Relaxed crystal structures

Ir2O3F (R-3m), relaxed in r2SCAN:
{"group": "R-3m", "cell": {"a": 3.138, "c": 52.124}, "sites": [["Ir", "3a", 0, 0, 0], ["Ir", "3b", 0, 0, 0.5], ["Ir", "6c", 0, 0, 0.248], ["O", "6c", 0, 0, 0.1835], ["O", "6c", 0, 0, 0.3162], ["O", "6c", 0, 0, 0.4355], ["F", "6c", 0, 0, 0.0642]]}

Ir2O3F (Amm2), relaxed in r2SCAN:
{"group": "Amm2", "cell": {"a": 3.174, "b": 6.359, "c": 6.636}, "sites": [["Ir", "2a", 0, 0, 0], ["Ir", "2b", 0.5, 0, 0.5268], ["F", "2a", 0, 0, 0.3186], ["O", "2a", 0, 0, 0.7075], ["O", "4e", 0.5, 0.3086, 0.5123]]}

Ir2O3F (P321), relaxed in r2SCAN:
{"group": "P321", "cell": {"a": 5.143, "c": 8.604}, "sites": [["Ir", "2c", 0, 0, 0.1479], ["Ir", "2d", "1/3", "2/3", 0.1285], ["Ir", "2d", "2/3", "1/3", 0.366], ["O", "3e", 0.3243, 0, 0], ["O", "6g", 0.3278, 0.3391, 0.2572], ["F", "3f", 0.3375, 0, 0.5]]}

Ir2O3F (P2/m), relaxed in r2SCAN:
{"group": "P2/m", "cell": {"a": 6.32, "b": 3.118, "c": 14.937, "beta": 94.25}, "sites": [["Ir", "1b", 0, 0.5, 0], ["Ir", "1d", 0.5, 0, 0], ["Ir", "2m", 0.861, 0, 0.1964], ["Ir", "2n", 0.7231, 0.5, 0.3929], ["Ir", "2m", 0.2228, 0, 0.3944], ["O", "2n", 0.6904, 0.5, 0.9884], ["O", "2m", 0.9845, 0, 0.0822], ["O", "2m", 0.7346, 0, 0.3103], ["O", "2m", 0.7197, 0, 0.4758], ["O", "2n", 0.4136, 0.5, 0.3842], ["O", "2n", 0.0316, 0.5, 0.4011], ["F", "2m", 0.5669, 0, 0.1334], ["F", "2m", 0.1546, 0, 0.2579]]}

Ir2O3F (P-1), relaxed in r2SCAN:
{"group": "P-1", "cell": {"a": 9.625, "b": 4.619, "c": 3.13, "alpha": 93.43, "beta": 84.44, "gamma": 96.84}, "sites": [["Ir", "1a", 0, 0, 0], ["Ir", "1d", 0.5, 0, 0], ["Ir", "2i", 0.2303, 0.5582, 0.4192], ["O", "2i", 0.1402, 0.3448, 0.9391], ["O", "2i", 0.0927, 0.8356, 0.4651], ["O", "2i", 0.3293, 0.7543, 0.9182], ["F", "2i", 0.3863, 0.2891, 0.34]]}

Ir2O3F (P2/m), relaxed in r2SCAN:
{"group": "P2/m", "cell": {"a": 19.002, "b": 3.167, "c": 4.479, "beta": 88.07}, "sites": [["Ir", "1a", 0, 0, 0], ["Ir", "1g", 0.5, 0, 0.5], ["Ir", "2n", 0.1168, 0.5, 0.4832], ["Ir", "2m", 0.2649, 0, 0.5319], ["Ir", "2n", 0.3818, 0.5, 0.0138], ["O", "2n", 0.0425, 0.5, 0.1991], ["O", "2m", 0.0823, 0, 0.7121], ["O", "2n", 0.3032, 0.5, 0.3158], ["O", "2m", 0.3364, 0, 0.8282], ["O", "2m", 0.4262, 0, 0.2038], ["O", "2n", 0.455, 0.5, 0.6984], ["F", "2n", 0.2102, 0.5, 0.7588], ["F", "2m", 0.1721, 0, 0.2526]]}

Ir5O8 (P-1), no spin, relaxed in r2SCAN:
{"group": "P-1", "cell": {"a": 11.556, "b": 4.457, "c": 5.639, "alpha": 89.68, "beta": 92.35, "gamma": 80.47}, "sites": [["Ir", "1a", 0, 0, 0], ["Ir", "1g", 0, 0.5, 0.5], ["Ir", "2i", 0.2225, 0.9089, 0.3382], ["Ir", "2i", 0.2281, 0.3988, 0.8376], ["Ir", "2i", 0.4585, 0.7268, 0.6464], ["Ir", "2i", 0.453, 0.7308, 0.0947], ["O", "2i", 0.0695, 0.7697, 0.291], ["O", "2i", 0.0719, 0.6705, 0.7909], ["O", "2i", 0.1528, 0.1498, 0.0568], ["O", "2i", 0.1537, 0.2252, 0.556], ["O", "2i", 0.2967, 0.648, 0.6124], ["O", "2i", 0.2958, 0.6109, 0.1063], ["O", "2i", 0.3956, 0.023, 0.3613], ["O", "2i", 0.3893, 0.1108, 0.8639]]}

Ir2O3F (P-1), relaxed in r2SCAN:
{"group": "P-1", "cell": {"a": 31.683, "b": 4.532, "c": 5.564, "alpha": 89.87, "beta": 84.41, "gamma": 86.43}, "sites": [["Ir", "2i", 0.0391, 0.972, 0.1442], ["Ir", "2i", 0.0391, 0.4945, 0.6442], ["Ir", "2i", 0.1582, 0.9234, 1.0611], ["Ir", "2i", 0.1583, 0.4409, 0.5612], ["Ir", "2i", 0.2385, 0.8985, 0.3479], ["Ir", "2i", 0.2385, 0.3969, 0.8482], ["Ir", "2i", 0.3197, 0.8656, 0.6356], ["Ir", "2i", 0.3198, 0.3611, 0.1375], ["Ir", "2i", 0.3999, 0.8328, 0.9165], ["Ir", "2i", 0.4023, 0.3231, 0.4143], ["Ir", "2i", 0.4851, 0.7163, 0.1576], ["Ir", "2i", 0.4832, 0.7158, 0.6107], ["O", "2i", 0.0183, 0.8341, 0.8428], ["O", "2i", 0.0183, 0.6502, 0.3427], ["O", "2i", 0.1811, 0.7431, 0.3477], ["O", "2i", 0.181, 0.6018, 0.8476], ["O", "2i", 0.2144, 0.0897, 0.0619], ["O", "2i", 0.2144, 0.2265, 0.5621], ["O", "2i", 0.263, 0.6984, 0.6301], ["O", "2i", 0.2629, 0.575, 0.1307], ["O", "2i", 0.295, 0.065, 0.3562], ["O", "2i", 0.2949, 0.1822, 0.8568], ["O", "2i", 0.3442, 0.6589, 0.9139], ["O", "2i", 0.3451, 0.5463, 0.4137], ["O", "2i", 0.3755, 0.0467, 0.6485], ["O", "2i", 0.3756, 0.1354, 0.1487], ["O", "2i", 0.4265, 0.5962, 0.1732], ["O", "2i", 0.4265, 0.5496, 0.668], ["O", "2i", 0.4621, 0.9961, 0.8931], ["O", "2i", 0.4606, 0.0799, 0.3954], ["F", "2i", 0.0606, 0.1347, 0.4471], ["F", "2i", 0.0607, 0.3137, 0.9474], ["F", "2i", 0.0989, 0.7648, 0.0978], ["F", "2i", 0.0988, 0.6505, 0.5975], ["F", "2i", 0.1348, 0.1169, 0.769], ["F", "2i", 0.1349, 0.2673, 0.2694]]}

Ir2O3F (P21), relaxed in r2SCAN:
{"group": "P2_1", "cell": {"a": 4.605, "b": 4.527, "c": 6.392, "beta": 89.94}, "sites": [["Ir", "2a", 0.7267, 0.995, 0.8681], ["Ir", "2a", 0.7502, 0.0149, 0.3812], ["F", "2a", 0.075, 0.2863, 0.8743], ["O", "2a", 0.0726, 0.3083, 0.3756], ["O", "2a", 0.4213, 0.7056, 0.8751], ["O", "2a", 0.4232, 0.7228, 0.3754]]}

Ir2O3F (C2/m), relaxed in r2SCAN:
{"group": "C2/m", "cell": {"a": 40.757, "b": 3.129, "c": 6.409, "beta": 93.56}, "sites": [["Ir", "4i", 0.0394, 0, 0.2659], ["Ir", "4i", 0.1161, 0, 0.7967], ["Ir", "4i", 0.1958, 0, 0.3191], ["Ir", "4i", 0.2365, 0, 0.8646], ["Ir", "4i", 0.382, 0, 0.7018], ["Ir", "4i", 0.4613, 0, 0.2343], ["O", "4i", 0.0391, 0, 0.5732], ["O", "4i", 0.0388, 0, 0.9584], ["O", "4i", 0.1174, 0, 0.4911], ["O", "4i", 0.1181, 0, 0.1045], ["O", "4i", 0.2737, 0, 0.6894], ["O", "4i", 0.3343, 0, 0.6781], ["O", "4i", 0.4133, 0, 0.2127], ["O", "4i", 0.4303, 0, 0.7228], ["O", "4i", 0.4908, 0, 0.7456], ["F", "4i", 0.193, 0, 0.0105], ["F", "4i", 0.1992, 0, 0.6276], ["F", "4i", 0.3519, 0, 0.1953]]}

Ir2O2F3 (Imm2), relaxed in r2SCAN:
{"group": "Imm2", "cell": {"a": 3.158, "b": 11.674, "c": 4.439}, "sites": [["Ir", "4d", 0, 0.1577, 0.3105], ["O", "4d", 0, 0.2913, 0.5749], ["F", "4d", 0, 0.3982, 0.0562], ["F", "2a", 0, 0, 0.0895]]}
